Relaxed crystal structures

Pr2O2Se (P-3m1), relaxed in PBE:
{"group": "P-3m1", "cell": {"a": 4.06, "c": 7.13}, "sites": [["Pr", "2d", "1/3", "2/3", 0.2879], ["O", "2d", "1/3", "2/3", 0.6258], ["Se", "1a", 0, 0, 0]]}

La2O2Se (P-3m1), relaxed in PBE:
{"group": "P-3m1", "cell": {"a": 4.101, "c": 7.186}, "sites": [["La", "2d", "1/3", "2/3", 0.2884], ["O", "2d", "1/3", "2/3", 0.624], ["Se", "1a", 0, 0, 0]]}

Lu2O2Se (P-3m1), relaxed in PBE:
{"group": "P-3m1", "cell": {"a": 3.768, "c": 6.731}, "sites": [["Lu", "2d", "1/3", "2/3", 0.2914], ["O", "2d", "1/3", "2/3", 0.6261], ["Se", "1a", 0, 0, 0]]}

La2O2Se (Pnma), relaxed in PBE:
{"group": "Pnma", "cell": {"a": 9.781, "b": 4.041, "c": 10.368}, "sites": [["Se", "4c", 0.2551, 0.25, 0.322], ["O", "4c", 0.0478, 0.25, 0.6063], ["O", "4c", 0.0933, 0.25, 0.0534], ["La", "4c", 0.49, 0.25, 0.6559], ["La", "4c", 0.3441, 0.25, 0.0354]]}

HfOSe (P213), relaxed in PBE:
{"group": "P2_13", "cell": {"a": 5.84}, "sites": [["Hf", "4a", 0.0773, 0.0773, 0.0773], ["Se", "4a", 0.3406, 0.3406, 0.3406], ["O", "4a", 0.6503, 0.6503, 0.6503]]}

La2O2Se (I4/mmm), relaxed in PBE:
{"group": "I4/mmm", "cell": {"a": 4.035, "c": 12.84}, "sites": [["La", "4e", 0, 0, 0.3469], ["O", "4d", 0, 0.5, 0.25], ["Se", "2a", 0, 0, 0]]}

La2O2Se (Amm2), relaxed in PBE:
{"group": "Amm2", "cell": {"a": 3.811, "b": 4.098, "c": 14.608}, "sites": [["Se", "2b", 0.5, 0, 0], ["La", "2a", 0, 0, 0.8303], ["La", "2a", 0, 0, 0.6105], ["O", "2a", 0, 0, 0.2723], ["O", "2b", 0.5, 0, 0.696]]}

La2O2Se (Amm2), relaxed in PBE:
{"group": "Amm2", "cell": {"a": 4.181, "b": 4.078, "c": 13.038}, "sites": [["Se", "2a", 0, 0, 0.5], ["La", "2a", 0, 0, 0.8127], ["La", "2b", 0.5, 0, 0.1276], ["O", "2a", 0, 0, 0.2214], ["O", "2b", 0.5, 0, 0.7314]]}

Pr2O2Se (Amm2), relaxed in PBE:
{"group": "Amm2", "cell": {"a": 4.163, "b": 4.041, "c": 12.93}, "sites": [["Se", "2a", 0, 0, 0.5], ["Pr", "2a", 0, 0, 0.8143], ["Pr", "2b", 0.5, 0, 0.1295], ["O", "2a", 0, 0, 0.2214], ["O", "2b", 0.5, 0, 0.7331]]}

La2O2Se (P21/m), relaxed in PBE:
{"group": "P2_1/m", "cell": {"a": 8.087, "b": 4.2, "c": 6.852, "beta": 106.88}, "sites": [["La", "2e", 0.0847, 0.75, 0.3175], ["La", "2e", 0.5737, 0.75, 0.3133], ["Se", "2e", 0.2619, 0.25, 0.0528], ["O", "2e", 0.1228, 0.25, 0.4986], ["O", "2e", 0.6229, 0.25, 0.4822]]}

La4O4Se3 (Amm2), relaxed in PBE:
{"group": "Amm2", "cell": {"a": 8.573, "b": 4.117, "c": 13.31}, "sites": [["Se", "2a", 0, 0, 0.5], ["Se", "4c", 0.3526, 0, 0.4552], ["La", "2a", 0, 0, 0.8111], ["La", "2b", 0.5, 0, 0.7955], ["La", "4c", 0.2376, 0, 0.1277], ["O", "2a", 0, 0, 0.2248], ["O", "2b", 0.5, 0, 0.1981], ["O", "4c", 0.2442, 0, 0.7226]]}
